Relaxed crystal structures

Ga3WN5 (R3m), relaxed in r2SCAN:
{"group": "R3m", "cell": {"a": 3.22, "c": 33.44}, "sites": [["Ga", "3a", 0, 0, 0], ["Ga", "3a", 0, 0, 0.1542], ["Ga", "3a", 0, 0, 0.4103], ["W", "3a", 0, 0, 0.5733], ["N", "3a", 0, 0, 0.0956], ["N", "3a", 0, 0, 0.2252], ["N", "3a", 0, 0, 0.3519], ["N", "3a", 0, 0, 0.5059], ["N", "3a", 0, 0, 0.9423]]}

Ga3WN5 (P21), relaxed in r2SCAN:
{"group": "P2_1", "cell": {"a": 6.474, "b": 5.211, "c": 14.007, "beta": 96.77}, "sites": [["Ga", "2a", 0.0113, -0.0049, 0.066], ["Ga", "2a", 0.5228, -0.0053, 0.066], ["W", "2a", 0.2832, 0.4942, 0.1311], ["W", "2a", 0.8178, -0.0016, 0.271], ["Ga", "2a", 0.0895, 0.5001, 0.3354], ["Ga", "2a", 0.5779, 0.5, 0.3359], ["Ga", "2a", 0.1173, 0.0055, 0.469], ["Ga", "2a", 0.6154, 0.0043, 0.466], ["N", "2a", 0.0425, 0.3642, 0.0649], ["N", "2a", 0.4902, 0.3636, 0.0649], ["N", "2a", 0.2781, 0.8444, 0.1098], ["N", "2a", 0.7859, 0.9149, 0.1389], ["N", "2a", 0.3159, 0.4161, 0.2641], ["N", "2a", 0.8211, 0.3493, 0.2887], ["N", "2a", 0.061, 0.8714, 0.338], ["N", "2a", 0.6054, 0.8709, 0.3356], ["N", "2a", 0.1213, 0.3811, 0.4674], ["N", "2a", 0.6137, 0.3798, 0.4694]]}

Ga3WN5 (Cmc21), relaxed in r2SCAN:
{"group": "Cmc2_1", "cell": {"a": 6.063, "b": 15.803, "c": 5.345}, "sites": [["Ga", "8b", 0.2193, 0.1339, 0], ["Ga", "4a", 0, 0.0577, 0.502], ["W", "4a", 0, 0.6613, 0.5011], ["N", "4a", 0, 0.6385, 0.8426], ["N", "4a", 0, 0.2225, 0.9457], ["N", "4a", 0, 0.0545, 0.8634], ["N", "8b", 0.2496, 0.1167, 0.3543]]}

Ga3WN5 (P3m1), relaxed in r2SCAN:
{"group": "P3m1", "cell": {"a": 3.082, "c": 93.547}, "sites": [["N", "1a", 0, 0, 0], ["Ga", "1b", "1/3", "2/3", 0.0077], ["N", "1b", "1/3", "2/3", 0.0281], ["Ga", "1a", 0, 0, 0.0359], ["N", "1a", 0, 0, 0.0565], ["Ga", "1b", "1/3", "2/3", 0.0641], ["N", "1b", "1/3", "2/3", 0.0847], ["Ga", "1a", 0, 0, 0.0923], ["N", "1a", 0, 0, 0.1129], ["Ga", "1b", "1/3", "2/3", 0.1204], ["N", "1b", "1/3", "2/3", 0.1411], ["Ga", "1a", 0, 0, 0.1486], ["N", "1a", 0, 0, 0.1692], ["Ga", "1b", "1/3", "2/3", 0.1767], ["N", "1b", "1/3", "2/3", 0.1974], ["Ga", "1a", 0, 0, 0.2049], ["N", "1a", 0, 0, 0.2255], ["Ga", "1b", "1/3", "2/3", 0.233], ["N", "1b", "1/3", "2/3", 0.2537], ["Ga", "1a", 0, 0, 0.2611], ["N", "1a", 0, 0, 0.2818], ["Ga", "1b", "1/3", "2/3", 0.2893], ["N", "1b", "1/3", "2/3", 0.3099], ["Ga", "1a", 0, 0, 0.3174], ["N", "1a", 0, 0, 0.3381], ["Ga", "1b", "1/3", "2/3", 0.3455], ["N", "1b", "1/3", "2/3", 0.3662], ["Ga", "1a", 0, 0, 0.3737], ["N", "1a", 0, 0, 0.3943], ["Ga", "1b", "1/3", "2/3", 0.4018], ["N", "1b", "1/3", "2/3", 0.4225], ["Ga", "1a", 0, 0, 0.43], ["N", "1a", 0, 0, 0.4506], ["Ga", "1b", "1/3", "2/3", 0.4581], ["N", "1b", "1/3", "2/3", 0.4788], ["Ga", "1a", 0, 0, 0.4862], ["N", "1a", 0, 0, 0.5069], ["Ga", "1b", "1/3", "2/3", 0.5144], ["N", "1b", "1/3", "2/3", 0.535], ["Ga", "1a", 0, 0, 0.5425], ["N", "1a", 0, 0, 0.5632], ["Ga", "1b", "1/3", "2/3", 0.5707], ["N", "1b", "1/3", "2/3", 0.5913], ["Ga", "1a", 0, 0, 0.5988], ["N", "1a", 0, 0, 0.6195], ["Ga", "1b", "1/3", "2/3", 0.6269], ["N", "1b", "1/3", "2/3", 0.6476], ["Ga", "1a", 0, 0, 0.6551], ["N", "1a", 0, 0, 0.6755], ["W", "1b", "1/3", "2/3", 0.6878], ["N", "1a", 0, 0, 0.7008], ["N", "1a", 0, 0, 0.7159], ["W", "1c", "2/3", "1/3", 0.7286], ["N", "1a", 0, 0, 0.7413], ["N", "1a", 0, 0, 0.7564], ["W", "1b", "1/3", "2/3", 0.7691], ["N", "1a", 0, 0, 0.7818], ["N", "1a", 0, 0, 0.7969], ["W", "1c", "2/3", "1/3", 0.8097], ["N", "1a", 0, 0, 0.8224], ["N", "1a", 0, 0, 0.8375], ["W", "1b", "1/3", "2/3", 0.8502], ["N", "1a", 0, 0, 0.8629], ["N", "1a", 0, 0, 0.878], ["W", "1c", "2/3", "1/3", 0.8907], ["N", "1a", 0, 0, 0.9034], ["N", "1a", 0, 0, 0.9185], ["W", "1b", "1/3", "2/3", 0.9312], ["N", "1a", 0, 0, 0.9439], ["N", "1a", 0, 0, 0.9591], ["W", "1c", "2/3", "1/3", 0.9717], ["N", "1a", 0, 0, 0.9843]]}

Ga3WN5 (Cmc21), relaxed in r2SCAN:
{"group": "Cmc2_1", "cell": {"a": 3.052, "b": 97.952, "c": 5.124}, "sites": [["Ga", "4a", 0, 0.0094, -0.0064], ["N", "4a", 0, 0.0092, 0.3702], ["Ga", "4a", 0, 0.5192, 0.4936], ["N", "4a", 0, 0.5194, 0.8703], ["Ga", "4a", 0, 0.5381, -0.0064], ["N", "4a", 0, 0.5379, 0.3702], ["Ga", "4a", 0, 0.0479, 0.4936], ["N", "4a", 0, 0.0481, 0.8703], ["Ga", "4a", 0, 0.0668, -0.0064], ["N", "4a", 0, 0.0665, 0.3702], ["Ga", "4a", 0, 0.5765, 0.4936], ["N", "4a", 0, 0.5768, 0.8703], ["Ga", "4a", 0, 0.5955, -0.0063], ["N", "4a", 0, 0.5951, 0.3701], ["Ga", "4a", 0, 0.1051, 0.4935], ["N", "4a", 0, 0.1056, 0.8703], ["Ga", "4a", 0, 0.1243, -0.0061], ["N", "4a", 0, 0.1236, 0.37], ["Ga", "4a", 0, 0.6336, 0.4922], ["N", "4a", 0, 0.6346, 0.8696], ["Ga", "4a", 0, 0.6532, 0], ["N", "4a", 0, 0.6519, 0.3709], ["Ga", "4a", 0, 0.163, 0.4894], ["N", "4a", 0, 0.1637, 0.8751], ["N", "4a", 0, 0.1784, 0.9378], ["N", "4a", 0, 0.6786, 0.4629], ["W", "4a", 0, 0.1908, 0.2827], ["W", "4a", 0, 0.6912, 0.7817], ["N", "4a", 0, 0.2034, 0.9515], ["N", "4a", 0, 0.7035, 0.4465], ["N", "4a", 0, 0.218, 0.9503], ["N", "4a", 0, 0.718, 0.4475], ["W", "4a", 0, 0.2304, 0.2827], ["W", "4a", 0, 0.7304, 0.7833], ["N", "4a", 0, 0.2427, 0.9489], ["N", "4a", 0, 0.7427, 0.4488]]}

Ga3WN5 (Pca21), relaxed in r2SCAN:
{"group": "Pca2_1", "cell": {"a": 5.666, "b": 26.712, "c": 5.144}, "sites": [["Ga", "4a", 0.584, 0.0298, 0.003], ["N", "4a", 0.5868, 0.0293, 0.3826], ["Ga", "4a", 0.0837, 0.0884, 0.0031], ["N", "4a", 0.087, 0.089, 0.3827], ["Ga", "4a", 0.583, 0.1484, 0.003], ["N", "4a", 0.588, 0.1472, 0.3825], ["Ga", "4a", 0.0815, 0.2061, 0.0038], ["N", "4a", 0.0906, 0.2079, 0.3828], ["Ga", "4a", 0.5777, 0.2676, 0.0062], ["N", "4a", 0.5999, 0.2629, 0.38], ["Ga", "4a", 0.0543, 0.3218, 0], ["N", "4a", 0.1195, 0.3243, 0.3741], ["N", "4a", 0.1125, 0.3796, 0.422], ["N", "4a", 0.6174, 0.3807, 0.4316], ["W", "4a", 0.3725, 0.427, 0.2581], ["W", "4a", 0.87, 0.4268, 0.2592], ["N", "4a", 0.1211, 0.4734, 0.4249], ["N", "4a", 0.6212, 0.4737, 0.4278]]}

Ga3WN5 (P21), relaxed in r2SCAN:
{"group": "P2_1", "cell": {"a": 6.446, "b": 5.206, "c": 28.014, "beta": 90.64}, "sites": [["Ga", "2a", 0.3759, 0.505, 0.0161], ["Ga", "2a", 0.8756, 0.505, 0.0162], ["Ga", "2a", 0.3785, 0.005, 0.0817], ["Ga", "2a", 0.8797, 0.0049, 0.0818], ["Ga", "2a", 0.1306, 0.505, 0.1138], ["Ga", "2a", 0.6302, 0.5049, 0.1141], ["Ga", "2a", 0.1344, 0.0053, 0.1803], ["Ga", "2a", 0.6339, 0.0042, 0.1791], ["Ga", "2a", 0.3851, 0.5052, 0.2119], ["Ga", "2a", 0.8844, 0.505, 0.2116], ["Ga", "2a", 0.3954, 0.0002, 0.2781], ["Ga", "2a", 0.885, 0.0002, 0.2775], ["W", "2a", 0.1357, 0.4965, 0.3098], ["W", "2a", 0.629, 0.9869, 0.3801], ["W", "2a", 0.3642, 0.4866, 0.4131], ["W", "2a", 0.8737, 0.9912, 0.4832], ["N", "2a", 0.3756, 0.8816, 0.016], ["N", "2a", 0.8761, 0.8817, 0.016], ["N", "2a", 0.3792, 0.3816, 0.0817], ["N", "2a", 0.8785, 0.3816, 0.0819], ["N", "2a", 0.1309, 0.8818, 0.1143], ["N", "2a", 0.6305, 0.8814, 0.1136], ["N", "2a", 0.1336, 0.3817, 0.179], ["N", "2a", 0.633, 0.3807, 0.1801], ["N", "2a", 0.3896, 0.8808, 0.2121], ["N", "2a", 0.8822, 0.8804, 0.2116], ["N", "2a", 0.3618, 0.3712, 0.2764], ["N", "2a", 0.9076, 0.3707, 0.2761], ["N", "2a", 0.1403, 0.8481, 0.3018], ["N", "2a", 0.6455, 0.9244, 0.3139], ["N", "2a", 0.144, 0.3951, 0.3742], ["N", "2a", 0.5982, 0.3355, 0.3892], ["N", "2a", 0.3954, 0.8367, 0.4047], ["N", "2a", 0.8485, 0.8962, 0.4188], ["N", "2a", 0.3403, 0.4004, 0.4776], ["N", "2a", 0.8934, 0.3437, 0.4902]]}

WN2 (P-6m2), no spin, relaxed in r2SCAN:
{"group": "P-6m2", "cell": {"a": 2.91, "c": 3.893}, "sites": [["W", "1d", "1/3", "2/3", 0.5], ["N", "2g", 0, 0, 0.1819]]}

Ga3WN5 (Pc), relaxed in r2SCAN:
{"group": "Pc", "cell": {"a": 3.12, "b": 28.472, "c": 5.548, "beta": 123.6}, "sites": [["Ga", "2a", -0.0028, 0.0281, -0.0032], ["Ga", "2a", -0.0028, 0.0825, 0.4969], ["Ga", "2a", -0.002, 0.1396, -0.0024], ["Ga", "2a", 0, 0.419, 0], ["Ga", "2a", 0.002, 0.1922, 0.5009], ["Ga", "2a", 0.9959, 0.4707, 0.4969], ["W", "2a", 0.0456, 0.2613, 0.9713], ["W", "2a", 0.045, 0.3496, 0.4709], ["N", "2a", 0.1626, 0.2919, 0.7264], ["N", "2a", 0.1634, 0.3189, 0.2265], ["N", "2a", 0.6859, 0.3733, 0.6992], ["N", "2a", 0.6873, 0.2378, 0.1997], ["N", "2a", 0.7387, 0.4147, 0.2442], ["N", "2a", 0.741, 0.1959, 0.7454], ["N", "2a", 0.744, 0.474, 0.747], ["N", "2a", 0.7463, 0.0273, 0.2483], ["N", "2a", 0.746, 0.1374, 0.2477], ["N", "2a", 0.7467, 0.0838, 0.7487]]}

WN2 (P42nm), no spin, relaxed in r2SCAN:
{"group": "P4_2nm", "cell": {"a": 4.801, "c": 3.054}, "sites": [["W", "2a", 0, 0, 0], ["N", "4c", 0.2026, 0.2026, 0.3869]]}

Ga3WN5 (Pc), no spin, relaxed in r2SCAN:
{"group": "Pc", "cell": {"a": 3.133, "b": 57.3, "c": 5.562, "beta": 124.14}, "sites": [["Ga", "2a", 0.996, 0.0138, 0.4961], ["Ga", "2a", 0.996, 0.0413, 0.9961], ["Ga", "2a", 0.996, 0.0689, 0.4961], ["Ga", "2a", 0.996, 0.0965, 0.9961], ["Ga", "2a", 0.996, 0.124, 0.4961], ["Ga", "2a", 0.996, 0.1516, 0.9961], ["Ga", "2a", 0.996, 0.1792, 0.4961], ["Ga", "2a", 0.996, 0.2066, 0.9961], ["Ga", "2a", 0.996, 0.2344, 0.496], ["Ga", "2a", 0.9961, 0.2615, 0.9961], ["Ga", "2a", 0.997, 0.29, 0.4967], ["Ga", "2a", 0.0024, 0.316, 0.0008], ["W", "2a", 0.0541, 0.3505, 0.4757], ["W", "2a", 0.0058, 0.3936, 0.9514], ["W", "2a", 0.0058, 0.4361, 0.4631], ["W", "2a", -0.0039, 0.4788, 0.9587], ["N", "2a", 0.7467, 0.0138, 0.7472], ["N", "2a", 0.7467, 0.0413, 0.2472], ["N", "2a", 0.7467, 0.0689, 0.7472], ["N", "2a", 0.7467, 0.0965, 0.2472], ["N", "2a", 0.7467, 0.124, 0.7472], ["N", "2a", 0.7467, 0.1516, 0.2472], ["N", "2a", 0.7466, 0.1791, 0.7472], ["N", "2a", 0.7468, 0.2068, 0.2473], ["N", "2a", 0.7464, 0.2341, 0.747], ["N", "2a", 0.7471, 0.2621, 0.2475], ["N", "2a", 0.7464, 0.2888, 0.7465], ["N", "2a", 0.7424, 0.318, 0.244], ["N", "2a", 0.6953, 0.3385, 0.6957], ["N", "2a", 0.1514, 0.3665, 0.2291], ["N", "2a", 0.1988, 0.3782, 0.7412], ["N", "2a", 0.5948, 0.4101, 0.1775], ["N", "2a", 0.6071, 0.42, 0.6717], ["N", "2a", 0.1599, 0.4529, 0.246], ["N", "2a", 0.1691, 0.4621, 0.7483], ["N", "2a", 0.5884, 0.4954, 0.1708]]}

Ga3WN5 (Pc), relaxed in r2SCAN+rVV10:
{"group": "Pc", "cell": {"a": 3.124, "b": 57.184, "c": 5.549, "beta": 124.14}, "sites": [["Ga", "2a", 0.9956, 0.0138, 0.4961], ["Ga", "2a", 0.9955, 0.0413, 0.9961], ["Ga", "2a", 0.9956, 0.0689, 0.4961], ["Ga", "2a", 0.9956, 0.0964, 0.9961], ["Ga", "2a", 0.9957, 0.124, 0.4961], ["Ga", "2a", 0.9958, 0.1516, 0.9961], ["Ga", "2a", 0.9959, 0.1792, 0.4961], ["Ga", "2a", 0.996, 0.2066, 0.9962], ["Ga", "2a", 0.996, 0.2344, 0.4961], ["Ga", "2a", 0.9962, 0.2615, 0.9963], ["Ga", "2a", 0.9972, 0.2899, 0.4968], ["Ga", "2a", 0.0028, 0.316, 0.0009], ["W", "2a", 0.0535, 0.3505, 0.4743], ["W", "2a", 0.0094, 0.3936, 0.9515], ["W", "2a", 0.0101, 0.4361, 0.4621], ["W", "2a", 0.0017, 0.4788, 0.9582], ["N", "2a", 0.7463, 0.0138, 0.7474], ["N", "2a", 0.7463, 0.0413, 0.2474], ["N", "2a", 0.7463, 0.0689, 0.7474], ["N", "2a", 0.7464, 0.0965, 0.2474], ["N", "2a", 0.7465, 0.124, 0.7474], ["N", "2a", 0.7466, 0.1516, 0.2474], ["N", "2a", 0.7466, 0.1791, 0.7474], ["N", "2a", 0.7468, 0.2068, 0.2475], ["N", "2a", 0.7466, 0.2341, 0.7472], ["N", "2a", 0.7473, 0.2621, 0.2478], ["N", "2a", 0.7467, 0.2888, 0.7467], ["N", "2a", 0.743, 0.318, 0.2444], ["N", "2a", 0.6967, 0.3385, 0.6962], ["N", "2a", 0.1551, 0.3664, 0.2275], ["N", "2a", 0.1993, 0.3782, 0.7388], ["N", "2a", 0.603, 0.41, 0.178], ["N", "2a", 0.6138, 0.42, 0.6727], ["N", "2a", 0.1668, 0.4528, 0.2444], ["N", "2a", 0.1748, 0.4622, 0.7464], ["N", "2a", 0.5971, 0.4953, 0.1713]]}
